Relaxed surfaces of NiSbO4 (I41md)

Miller indices refer to the conventional cell with roughly a = 6.5 Å, c = 6.0 Å. A slab's termination, or an adsorbate's site, needn't be the most stable one. Unless it was free, the lattice is the bulk crystal's, which may come from another functional.

A (100) slab (6 Ni, 24 O and 6 Sb atoms, net moment 6.4 μB), relaxed in RPBE:
36
Lattice="6.0887 0 0 0 6.6633 0 0 0 23.4808" pbc="T T F"
O 1.432 0 7.146
O 4.665 0 7.111
O 0.035 2.076 8.244
O 3.028 2.107 8.203
O 0.035 4.587 8.244
O 3.028 4.556 8.203
Sb 3.043 0 8.269
Ni 6.06 0 8.38
Ni 1.488 3.332 8.446
Sb 4.589 3.332 8.503
O 4.566 0 9.624
O 1.501 0 9.678
O 1.559 3.332 10.45
O 4.554 3.332 10.479
Sb 1.542 0 11.74
Ni 4.518 0 11.74
O 3.086 1.277 11.74
O 6.047 1.281 11.74
Sb 0.052 3.332 11.74
Ni 3.014 3.332 11.74
O 3.086 5.387 11.74
O 6.047 5.382 11.74
O 1.559 3.332 13.031
O 4.554 3.332 13.002
O 1.501 0 13.803
O 4.566 0 13.857
Ni 1.488 3.332 15.034
Sb 4.589 3.332 14.978
Ni 6.06 0 15.101
Sb 3.043 0 15.212
O 0.035 2.076 15.237
O 0.035 4.587 15.237
O 3.028 2.107 15.278
O 3.028 4.556 15.278
O 1.432 0 16.335
O 4.665 0 16.37

A (100) slab with O added as an adsorbate (6 Ni, 25 O and 6 Sb atoms, net moment 5.2 μB), relaxed in RPBE with the first 22 atoms held:
37
Lattice="6.0887 0 0 0 6.6633 0 0 0 23.4808" pbc="T T F"
O 1.432 0 5.896
O 4.665 0 5.861
Sb 3.043 0 7.019
O 0.035 2.076 6.994
O 3.028 2.107 6.953
O 0.035 4.587 6.994
O 3.028 4.556 6.953
Ni 6.06 0 7.13
Ni 1.488 3.332 7.196
Sb 4.589 3.332 7.253
O 1.501 0 8.428
O 4.566 0 8.374
O 1.559 3.332 9.2
O 4.554 3.332 9.229
Sb 1.542 0 10.49
Ni 4.518 0 10.49
O 3.086 1.277 10.49
O 6.047 1.281 10.49
Sb 0.052 3.332 10.49
Ni 3.014 3.332 10.49
O 3.086 5.387 10.49
O 6.047 5.382 10.49
O 1.603 3.332 11.73
O 4.56 3.332 11.774
O 1.509 0 12.513
O 4.585 0 12.533
Ni 1.495 3.332 13.66
Ni 6.079 0 13.765
O 0.089 2.077 13.828
O 0.089 4.586 13.828
Sb 3.042 0 13.905
O 2.978 2.084 13.878
Sb 4.592 3.332 13.936
O 2.978 4.58 13.878
O 1.393 0 15.02
O 4.677 0 15.022
O 4.582 3.332 15.915

A (100) slab with O added as an adsorbate (6 Ni, 25 O and 6 Sb atoms, net moment 6.2 μB), relaxed in RPBE with the first 22 atoms held:
37
Lattice="6.0887 0 0 0 6.6633 0 0 0 23.4808" pbc="T T F"
O 1.432 0 5.896
O 4.665 0 5.861
Sb 3.043 0 7.019
O 0.035 2.076 6.994
O 3.028 2.107 6.953
O 0.035 4.587 6.994
O 3.028 4.556 6.953
Ni 6.06 0 7.13
Ni 1.488 3.332 7.196
Sb 4.589 3.332 7.253
O 1.501 0 8.428
O 4.566 0 8.374
O 1.559 3.332 9.2
O 4.554 3.332 9.229
Sb 1.542 0 10.49
Ni 4.518 0 10.49
O 3.086 1.277 10.49
O 6.047 1.281 10.49
Sb 0.052 3.332 10.49
Ni 3.014 3.332 10.49
O 3.086 5.387 10.49
O 6.047 5.382 10.49
O 1.574 3.273 11.762
O 4.559 3.297 11.78
O 1.519 0.087 12.543
O 4.577 0.053 12.58
Ni 1.546 3.376 13.73
O 0.077 4.658 13.657
Sb 4.564 3.499 13.789
Ni 0.009 6.608 13.815
Sb 3.071 0.086 13.947
O 0.103 2.033 13.97
O 3.069 2.17 14.015
O 2.985 4.648 13.99
O 4.706 6.525 15.073
O 1.46 6.658 15.066
O 5.613 2.549 15.275

A (100) slab with O added as an adsorbate (6 Ni, 25 O and 6 Sb atoms, net moment 8.1 μB), relaxed in RPBE with the first 22 atoms held:
37
Lattice="6.0887 0 0 0 6.6633 0 0 0 23.4808" pbc="T T F"
O 1.432 0 5.896
O 4.665 0 5.861
Sb 3.043 0 7.019
O 0.035 2.076 6.994
O 3.028 2.107 6.953
O 0.035 4.587 6.994
O 3.028 4.556 6.953
Ni 6.06 0 7.13
Ni 1.488 3.332 7.196
Sb 4.589 3.332 7.253
O 1.501 0 8.428
O 4.566 0 8.374
O 1.559 3.332 9.2
O 4.554 3.332 9.229
Sb 1.542 0 10.49
Ni 4.518 0 10.49
O 3.086 1.277 10.49
O 6.047 1.281 10.49
Sb 0.052 3.332 10.49
Ni 3.014 3.332 10.49
O 3.086 5.387 10.49
O 6.047 5.382 10.49
O 1.522 3.333 11.815
O 4.568 3.33 11.776
O 1.462 6.66 12.573
O 4.598 6.658 12.915
Sb 4.61 3.327 13.741
Ni 1.49 3.328 13.842
Sb 2.94 6.658 13.919
O 0.003 2.059 14.128
O 3.071 2.081 14.094
O 0.001 4.596 14.135
O 3.07 4.573 14.093
Ni 0.025 6.659 14.06
O 1.481 6.659 15.174
O 5.271 0.001 15.826
O 3.976 6.66 15.917

A (100) slab with Cl added as an adsorbate (1 Cl, 6 Ni, 24 O and 6 Sb atoms, net moment 6.3 μB), relaxed in RPBE with the first 22 atoms held:
37
Lattice="6.0887 0 0 0 6.6633 0 0 0 23.4808" pbc="T T F"
O 1.432 0 5.896
O 4.665 0 5.861
Sb 3.043 0 7.019
O 0.035 2.076 6.994
O 3.028 2.107 6.953
O 0.035 4.587 6.994
O 3.028 4.556 6.953
Ni 6.06 0 7.13
Ni 1.488 3.332 7.196
Sb 4.589 3.332 7.253
O 1.501 0 8.428
O 4.566 0 8.374
O 1.559 3.332 9.2
O 4.554 3.332 9.229
Sb 1.542 0 10.49
Ni 4.518 0 10.49
O 3.086 1.277 10.49
O 6.047 1.281 10.49
Sb 0.052 3.332 10.49
Ni 3.014 3.332 10.49
O 3.086 5.387 10.49
O 6.047 5.382 10.49
O 1.61 3.332 11.725
O 4.553 3.332 11.767
O 1.511 0.001 12.51
O 4.587 0.001 12.519
Ni 1.501 3.333 13.653
Ni 6.083 0.001 13.754
O 0.084 2.08 13.786
O 0.084 4.585 13.785
Sb 3.048 0 13.89
O 2.995 2.085 13.864
O 2.995 4.58 13.862
Sb 4.601 3.333 13.979
O 1.4 0.001 15.009
O 4.681 0.001 15.009
Cl 4.609 3.334 16.342
